Relaxed crystal structures

ReOCl2 (Immm), relaxed in r2SCAN+rVV10:
{"group": "Immm", "cell": {"a": 3.669, "b": 3.697, "c": 10.916}, "sites": [["Re", "2a", 0, 0, 0], ["O", "2d", 0.5, 0, 0.5], ["Cl", "4j", 0.5, 0, 0.143]]}

RuOF3 (Immm), relaxed in r2SCAN+rVV10:
{"group": "Immm", "cell": {"a": 3.937, "b": 3.662, "c": 7.975}, "sites": [["Ru", "2a", 0, 0, 0], ["O", "2d", 0.5, 0, 0.5], ["F", "2b", 0, 0.5, 0.5], ["F", "4i", 0, 0, 0.2331]]}

Co2OCl2 (I-4m2), relaxed in r2SCAN+rVV10:
{"group": "I-4m2", "cell": {"a": 3.437, "c": 14.942}, "sites": [["O", "2a", 0, 0, 0], ["Co", "4f", 0, 0.5, 0.0631], ["Cl", "4e", 0, 0, 0.3406]]}

MoOCl (P21/m), relaxed in r2SCAN+rVV10:
{"group": "P2_1/m", "cell": {"a": 3.305, "b": 4.112, "c": 7.581, "beta": 92.38}, "sites": [["Mo", "2e", 0.2024, 0.25, 0.102], ["O", "2e", 0.6915, 0.25, 0.9207], ["Cl", "2e", 0.7325, 0.25, 0.3385]]}
